Relaxed crystal structures

BaAg2Bi2 (P21/m), relaxed in r2SCAN+rVV10:
{"group": "P2_1/m", "cell": {"a": 4.932, "b": 4.853, "c": 12.011, "beta": 90.76}, "sites": [["Ba", "2e", 0.2365, 0.25, 0.2392], ["Ag", "2e", 0.2487, 0.25, 0.6387], ["Ag", "2e", 0.8057, 0.25, 0.0008], ["Bi", "2e", 0.2938, 0.25, 0.8704], ["Bi", "2e", 0.7472, 0.25, 0.5008]]}

Li2PbBi2 (I4mm), relaxed in r2SCAN+rVV10:
{"group": "I4mm", "cell": {"a": 3.376, "c": 21.503}, "sites": [["Bi", "2a", 0, 0, 0], ["Li", "2a", 0, 0, 0.5946], ["Bi", "2a", 0, 0, 0.1902], ["Li", "2a", 0, 0, 0.7764], ["Pb", "2a", 0, 0, 0.3686]]}

Li2TlBi2 (I4mm), relaxed in r2SCAN+rVV10:
{"group": "I4mm", "cell": {"a": 3.423, "c": 21.392}, "sites": [["Bi", "2a", 0, 0, 0], ["Li", "2a", 0, 0, 0.5993], ["Bi", "2a", 0, 0, 0.1929], ["Li", "2a", 0, 0, 0.7781], ["Tl", "2a", 0, 0, 0.3862]]}

PbBi2Te2 (R-3m), relaxed in r2SCAN+rVV10:
{"group": "R-3m", "cell": {"a": 4.472, "c": 29.084}, "sites": [["Pb", "3a", 0, 0, 0], ["Te", "6c", 0, 0, 0.3971], ["Bi", "6c", 0, 0, 0.1964]]}

Bi2SnTe2 (P-3m1), relaxed in r2SCAN+rVV10:
{"group": "P-3m1", "cell": {"a": 4.466, "c": 29.273}, "sites": [["Sn", "1a", 0, 0, 0], ["Te", "2d", "1/3", "2/3", 0.0626], ["Sn", "2d", "1/3", "2/3", 0.8746], ["Te", "2c", 0, 0, 0.1872], ["Bi", "2d", "1/3", "2/3", 0.2559], ["Te", "2d", "1/3", "2/3", 0.6865], ["Bi", "2c", 0, 0, 0.4009], ["Bi", "2d", "1/3", "2/3", 0.4568]]}

PbBi2Po2 (P-3m1), relaxed in r2SCAN+rVV10:
{"group": "P-3m1", "cell": {"a": 4.572, "c": 29.954}, "sites": [["Pb", "1a", 0, 0, 0], ["Po", "2d", "1/3", "2/3", 0.0655], ["Pb", "2d", "1/3", "2/3", 0.8686], ["Po", "2c", 0, 0, 0.1967], ["Bi", "2d", "1/3", "2/3", 0.2648], ["Po", "2d", "1/3", "2/3", 0.6772], ["Bi", "2c", 0, 0, 0.4064], ["Bi", "2d", "1/3", "2/3", 0.4598]]}

KBi2Po2 (R-3m), relaxed in r2SCAN+rVV10:
{"group": "R-3m", "cell": {"a": 5.061, "c": 26.028}, "sites": [["K", "3a", 0, 0, 0], ["Po", "6c", 0, 0, 0.4173], ["Bi", "6c", 0, 0, 0.2003]]}

PbBi2Te2 (P-3m1), relaxed in r2SCAN+rVV10:
{"group": "P-3m1", "cell": {"a": 4.507, "c": 29.542}, "sites": [["Pb", "1a", 0, 0, 0], ["Te", "2d", "1/3", "2/3", 0.0647], ["Pb", "2d", "1/3", "2/3", 0.8704], ["Te", "2c", 0, 0, 0.1942], ["Bi", "2d", "1/3", "2/3", 0.2613], ["Te", "2d", "1/3", "2/3", 0.6826], ["Bi", "2c", 0, 0, 0.403], ["Bi", "2d", "1/3", "2/3", 0.4578]]}

PbBi2Te2 (P-3m1), relaxed in PBEsol:
{"group": "P-3m1", "cell": {"a": 4.491, "c": 28.929}, "sites": [["Pb", "1a", 0, 0, 0], ["Te", "2d", "1/3", "2/3", 0.0654], ["Pb", "2d", "1/3", "2/3", 0.869], ["Te", "2c", 0, 0, 0.1964], ["Bi", "2d", "1/3", "2/3", 0.2637], ["Te", "2d", "1/3", "2/3", 0.6786], ["Bi", "2c", 0, 0, 0.4024], ["Bi", "2d", "1/3", "2/3", 0.4591]]}

TlBi2Te2 (R-3m), relaxed in r2SCAN+rVV10:
{"group": "R-3m", "cell": {"a": 4.538, "c": 57.848}, "sites": [["Bi", "3a", 0, 0, 0], ["Te", "6c", 0, 0, 0.1036], ["Bi", "6c", 0, 0, 0.1989], ["Te", "6c", 0, 0, 0.3028], ["Tl", "6c", 0, 0, 0.4006], ["Bi", "3b", 0, 0, 0.5]]}
